Relaxed structures: I4/mmm In(101) on Pnma CaSnO3(010)

10 cells of In(101) on 3 of CaSnO3(010), with [1-3-1] along [100]; the film is strained by −0.4% and −1.1% in the plane and +1.3% along its normal. The learned potential PET-MAD placed the film on the substrate, for up to three pairs of terminations. DFT then relaxed up to 6 Å on each side of the interface, with the rest of the substrate held and the rest of the film rigid, and the same atoms of each slab alone.

The interface (Ca30In50O90Sn30), relaxed in r2SCAN+rVV10:
200
Lattice="0 5.6828 0 -16.5303 0 0 0 0 44.8" pbc="T T F"
O -13.304 2.615 6.74
O -7.794 2.615 6.74
O -2.284 2.615 6.74
O -11.492 5.455 6.741
O -5.982 5.455 6.741
O -0.472 5.455 6.741
Ca -13.647 0.353 6.929
Ca -8.137 0.353 6.929
Ca -2.627 0.353 6.929
Ca -11.146 3.196 6.93
Ca -5.636 3.196 6.93
Ca -0.126 3.196 6.93
O -15.492 1.751 8.305
O -9.982 1.751 8.305
O -4.472 1.751 8.305
O -14.812 4.591 8.306
O -9.302 4.591 8.306
O -3.792 4.591 8.306
Sn -16.512 0.011 8.698
Sn -11.002 0.011 8.698
Sn -5.492 0.011 8.698
Sn -13.792 2.852 8.697
Sn -8.282 2.852 8.697
Sn -2.772 2.852 8.697
O -12.726 1.102 9.118
O -7.216 1.102 9.118
O -1.706 1.102 9.118
O -12.067 3.944 9.118
O -6.557 3.944 9.118
O -1.047 3.944 9.118
O -15.959 0.222 10.672
O -10.449 0.222 10.672
O -4.939 0.222 10.672
Ca -11.091 2.531 10.685
Ca -5.581 2.531 10.685
Ca -0.071 2.531 10.685
O -14.346 3.063 10.672
O -8.836 3.063 10.672
O -3.326 3.063 10.672
Ca -13.705 5.372 10.686
Ca -8.195 5.372 10.686
Ca -2.684 5.372 10.686
O -12.689 1.141 12.214
O -7.178 1.141 12.214
O -1.668 1.141 12.214
O -12.107 3.982 12.214
O -6.597 3.982 12.214
O -1.087 3.982 12.214
Sn -11.02 0 12.64
Sn -5.51 0 12.64
Sn 0 0 12.64
Sn -13.775 2.841 12.64
Sn -8.265 2.841 12.64
Sn -2.755 2.841 12.64
O -15.444 1.7 13.065
O -9.934 1.7 13.065
O -4.423 1.7 13.065
O -14.862 4.542 13.065
O -9.352 4.542 13.065
O -3.842 4.542 13.065
Ca -13.853 0.306 14.611
Ca -8.342 0.306 14.611
Ca -2.832 0.306 14.611
O -13.206 2.624 14.611
O -7.695 2.624 14.611
O -2.185 2.624 14.611
Ca -16.453 3.147 14.611
Ca -10.943 3.147 14.611
Ca -5.433 3.147 14.611
O -11.59 5.465 14.611
O -6.08 5.465 14.611
O -0.57 5.465 14.611
O -15.444 1.7 16.157
O -9.934 1.7 16.157
O -4.423 1.7 16.157
O -14.862 4.542 16.157
O -9.352 4.542 16.157
O -3.842 4.542 16.157
Sn -11.02 0 16.583
Sn -5.51 0 16.583
Sn 0 0 16.583
Sn -13.775 2.841 16.583
Sn -8.265 2.841 16.583
Sn -2.755 2.841 16.583
O -12.689 1.141 17.008
O -7.178 1.141 17.008
O -1.668 1.141 17.008
O -12.107 3.982 17.008
O -6.597 3.982 17.008
O -1.087 3.982 17.008
O -15.961 0.218 18.554
O -10.45 0.218 18.554
O -4.94 0.218 18.554
Ca -11.098 2.535 18.554
Ca -5.588 2.535 18.554
Ca -0.077 2.535 18.554
O -14.345 3.059 18.554
O -8.835 3.059 18.554
O -3.325 3.059 18.554
Ca -13.698 5.377 18.554
Ca -8.188 5.377 18.554
Ca -2.678 5.377 18.554
O -12.69 1.134 20.105
O -1.67 1.141 20.091
O -7.172 1.15 20.091
O -12.111 3.99 20.096
O -6.595 3.977 20.105
O -1.085 3.981 20.09
Sn -11.015 0.001 20.532
Sn -0.004 0.002 20.513
Sn -13.766 2.84 20.517
Sn -8.27 2.841 20.528
Sn -2.753 2.844 20.513
Sn -5.518 5.682 20.517
O -15.441 1.696 20.916
O -9.942 1.709 20.938
O -4.408 1.692 20.948
O -14.876 4.533 20.941
O -3.842 4.54 20.918
O -9.345 4.551 20.939
Ca -2.859 0.316 22.436
Ca -16.425 3.155 22.427
Ca -13.834 0.298 22.469
Ca -8.354 0.308 22.518
O -13.197 2.628 22.491
O -7.701 2.624 22.505
O -2.128 2.609 22.476
Ca -5.455 3.139 22.479
Ca -10.932 3.151 22.512
O -0.627 5.448 22.479
O -11.59 5.47 22.515
O -6.082 5.478 22.491
O -15.418 1.638 23.883
O -14.934 4.491 23.934
O -3.864 4.48 23.89
O -9.888 1.648 23.965
O -4.354 1.659 23.965
O -9.41 4.482 23.956
Sn -0.022 0.036 24.405
Sn -13.825 2.845 24.432
Sn -2.726 2.886 24.399
Sn -5.467 5.682 24.438
Sn -11.014 0.027 24.488
Sn -8.277 2.871 24.475
O -12.864 0.988 24.833
O -7.251 1.016 24.833
O -6.429 3.819 24.792
O -1.694 1.139 24.921
O -12.058 3.859 24.853
O -1.063 3.983 24.949
In -14.06 0.164 26.525
In -5.325 2.971 26.551
In -7.609 0.457 26.924
In -11.597 3.231 26.899
In -1.886 1.059 27.131
In -1.013 3.893 27.185
In -4.64 0.072 27.435
In -10.6 0.401 27.436
In -14.69 2.991 27.439
In -8.565 3.304 27.463
In -12.731 4.422 29.687
In -6.109 4.272 29.849
In -2.779 4.32 29.939
In -14.367 1.353 30.021
In -1.072 1.449 30.107
In -7.725 1.453 30.05
In -4.367 1.526 30.1
In -11.129 1.604 30.14
In -16.028 4.272 30.065
In -9.478 4.388 30.137
In -15.979 1.995 32.792
In -12.673 1.995 32.792
In -9.367 1.995 32.792
In -6.061 1.995 32.792
In -2.755 1.995 32.792
In -14.326 4.836 32.792
In -11.02 4.836 32.792
In -7.714 4.836 32.792
In -4.408 4.836 32.792
In -1.101 4.836 32.792
In -15.956 0.094 35.463
In -12.65 0.094 35.463
In -9.344 0.094 35.463
In -6.038 0.094 35.463
In -2.731 0.094 35.463
In -14.303 2.935 35.463
In -10.997 2.935 35.463
In -7.691 2.935 35.463
In -4.385 2.935 35.463
In -1.079 2.935 35.463
In -14.282 1.023 38.189
In -10.976 1.023 38.189
In -7.67 1.023 38.189
In -4.364 1.023 38.189
In -1.058 1.023 38.189
In -15.935 3.865 38.189
In -12.629 3.865 38.189
In -9.323 3.865 38.189
In -6.017 3.865 38.189
In -2.711 3.865 38.189

The strained slab of I4/mmm In(101) alone (In50), relaxed in r2SCAN+rVV10:
50
Lattice="0 5.6828 0 -16.5303 0 0 0 0 24" pbc="T T F"
In -16.069 0.559 6.487
In -12.763 0.559 6.487
In -9.457 0.559 6.487
In -6.151 0.559 6.487
In -2.845 0.559 6.487
In -14.416 3.401 6.487
In -11.11 3.401 6.487
In -7.804 3.401 6.487
In -4.498 3.401 6.487
In -1.192 3.401 6.487
In -14.414 1.506 9.275
In -11.107 1.506 9.275
In -7.801 1.506 9.275
In -4.495 1.506 9.275
In -1.189 1.506 9.275
In -16.067 4.347 9.275
In -12.761 4.347 9.275
In -9.454 4.347 9.275
In -6.148 4.347 9.275
In -2.842 4.347 9.275
In -16.056 2.384 11.981
In -12.75 2.384 11.981
In -9.444 2.384 11.981
In -6.138 2.384 11.981
In -2.832 2.384 11.981
In -14.403 5.226 11.981
In -11.097 5.226 11.981
In -7.791 5.226 11.981
In -4.485 5.226 11.981
In -1.179 5.226 11.981
In -16.033 0.483 14.652
In -12.727 0.483 14.652
In -9.421 0.483 14.652
In -6.115 0.483 14.652
In -2.809 0.483 14.652
In -14.38 3.325 14.652
In -11.074 3.325 14.652
In -7.768 3.325 14.652
In -4.462 3.325 14.652
In -1.156 3.325 14.652
In -14.359 1.413 17.378
In -11.053 1.413 17.378
In -7.747 1.413 17.378
In -4.441 1.413 17.378
In -1.135 1.413 17.378
In -16.012 4.254 17.378
In -12.706 4.254 17.378
In -9.4 4.254 17.378
In -6.094 4.254 17.378
In -2.788 4.254 17.378

The interface (Ca30In50O90Sn30), relaxed in r2SCAN+rVV10:
200
Lattice="0 5.6828 0 -16.5303 0 0 0 0 44.8" pbc="T T F"
O -12.762 1.106 6.544
O -7.252 1.106 6.544
O -1.742 1.106 6.544
O -12.035 3.949 6.543
O -6.525 3.949 6.543
O -1.015 3.949 6.543
Sn -11.111 0.029 6.955
Sn -5.601 0.029 6.955
Sn -0.091 0.029 6.955
Sn -13.683 2.871 6.954
Sn -8.173 2.871 6.954
Sn -2.663 2.871 6.954
O -15.357 1.613 7.292
O -9.847 1.613 7.292
O -4.337 1.613 7.292
O -14.948 4.454 7.293
O -9.438 4.454 7.293
O -3.928 4.454 7.293
Ca -13.877 0.288 8.825
Ca -8.367 0.288 8.825
Ca -2.856 0.288 8.825
Ca -16.429 3.129 8.826
Ca -10.919 3.129 8.826
Ca -5.409 3.129 8.826
O -13.198 2.624 8.908
O -7.688 2.624 8.908
O -2.178 2.624 8.908
O -11.598 5.465 8.909
O -6.087 5.465 8.909
O -0.577 5.465 8.909
O -15.44 1.69 10.412
O -9.93 1.69 10.412
O -4.42 1.69 10.412
O -14.867 4.531 10.413
O -9.357 4.531 10.413
O -3.847 4.531 10.413
Sn -13.776 2.835 10.866
Sn -8.265 2.835 10.866
Sn -2.755 2.835 10.866
Sn -11.02 5.676 10.867
Sn -5.51 5.676 10.867
Sn 0 5.676 10.867
O -12.689 1.141 11.29
O -7.178 1.141 11.29
O -1.668 1.141 11.29
O -12.107 3.982 11.29
O -6.597 3.982 11.29
O -1.087 3.982 11.29
O -15.961 0.218 12.836
O -10.45 0.218 12.836
O -4.94 0.218 12.836
Ca -11.098 2.535 12.836
Ca -5.588 2.535 12.836
Ca -0.077 2.535 12.836
O -14.345 3.059 12.836
O -8.835 3.059 12.836
O -3.325 3.059 12.836
Ca -13.698 5.377 12.836
Ca -8.188 5.377 12.836
Ca -2.678 5.377 12.836
O -12.689 1.141 14.382
O -7.178 1.141 14.382
O -1.668 1.141 14.382
O -12.107 3.982 14.382
O -6.597 3.982 14.382
O -1.087 3.982 14.382
Sn -11.02 0 14.807
Sn -5.51 0 14.807
Sn 0 0 14.807
Sn -13.775 2.841 14.807
Sn -8.265 2.841 14.807
Sn -2.755 2.841 14.807
O -15.444 1.7 15.233
O -9.934 1.7 15.233
O -4.423 1.7 15.233
O -14.862 4.542 15.233
O -9.352 4.542 15.233
O -3.842 4.542 15.233
Ca -13.853 0.306 16.779
Ca -8.342 0.306 16.779
Ca -2.832 0.306 16.779
O -13.206 2.624 16.779
O -7.695 2.624 16.779
O -2.185 2.624 16.779
Ca -16.453 3.147 16.779
Ca -10.943 3.147 16.779
Ca -5.433 3.147 16.779
O -11.59 5.465 16.779
O -6.08 5.465 16.779
O -0.57 5.465 16.779
O -15.444 1.7 18.325
O -9.934 1.7 18.325
O -4.423 1.7 18.325
O -14.862 4.542 18.325
O -9.352 4.542 18.325
O -3.842 4.542 18.325
Sn -11.02 0 18.75
Sn -5.51 0 18.75
Sn 0 0 18.75
Sn -13.775 2.841 18.75
Sn -8.265 2.841 18.75
Sn -2.755 2.841 18.75
O -12.689 1.141 19.175
O -7.178 1.141 19.175
O -1.668 1.141 19.175
O -12.107 3.982 19.175
O -6.597 3.982 19.175
O -1.087 3.982 19.175
O -15.955 0.219 20.712
O -10.444 0.22 20.725
O -4.936 0.22 20.728
Ca -11.095 2.525 20.684
Ca -5.592 2.529 20.692
Ca -0.074 2.523 20.68
O -14.354 3.064 20.713
O -8.839 3.06 20.724
O -3.339 3.064 20.725
Ca -13.701 5.372 20.688
Ca -8.189 5.37 20.692
Ca -2.681 5.368 20.684
O -12.077 3.939 22.249
O -1.058 3.936 22.248
O -12.715 1.11 22.265
O -7.205 1.105 22.269
O -1.7 1.099 22.257
O -6.57 3.944 22.277
Sn -13.778 2.847 22.671
Sn -8.278 2.835 22.691
Sn -2.756 2.837 22.69
Sn -11.025 5.672 22.691
Sn -5.5 5.682 22.697
Sn -0.002 5.672 22.668
O -15.444 1.685 23.097
O -14.853 4.543 23.1
O -9.361 4.522 23.139
O -9.939 1.682 23.151
O -4.416 1.688 23.155
O -3.839 4.527 23.164
Ca -8.26 0.32 24.503
Ca -2.699 0.333 24.546
Ca -13.776 0.361 24.498
Ca -16.523 3.146 24.47
Ca -11.086 3.154 24.535
Ca -5.543 3.174 24.509
O -13.302 2.63 24.649
O -2.185 2.599 24.643
O -11.579 5.433 24.64
O -0.516 5.434 24.623
O -7.748 2.6 24.654
O -6.052 5.453 24.654
In -13.852 3.421 26.823
In -5.785 0.161 26.91
In -8.068 2.888 26.909
In -2.208 3.05 26.91
In -16.368 5.393 26.873
In -11.703 5.611 26.996
In -8.788 0.025 27.785
In -5.079 3.009 27.767
In -2.814 0.234 27.911
In -11.045 2.675 27.916
In -16.043 2.188 28.571
In -13.142 2.063 30.09
In -7.505 4.588 30.247
In -14.251 4.917 30.223
In -0.717 4.912 30.179
In -11.03 4.969 30.22
In -6.002 1.724 30.303
In -9.258 1.973 30.335
In -2.244 2.117 30.319
In -4.256 4.713 30.306
In -14.204 1.112 32.958
In -10.898 1.112 32.958
In -7.591 1.112 32.958
In -4.285 1.112 32.958
In -0.979 1.112 32.958
In -15.857 3.954 32.958
In -12.551 3.954 32.958
In -9.245 3.954 32.958
In -5.939 3.954 32.958
In -2.632 3.954 32.958
In -15.834 0.172 35.629
In -12.528 0.172 35.629
In -9.222 0.172 35.629
In -5.915 0.172 35.629
In -2.609 0.172 35.629
In -14.181 3.013 35.629
In -10.875 3.013 35.629
In -7.569 3.013 35.629
In -4.263 3.013 35.629
In -0.956 3.013 35.629
In -15.813 2.084 38.355
In -12.507 2.084 38.355
In -9.201 2.084 38.355
In -5.895 2.084 38.355
In -2.589 2.084 38.355
In -14.16 4.925 38.355
In -10.854 4.925 38.355
In -7.548 4.925 38.355
In -4.242 4.925 38.355
In -0.936 4.925 38.355
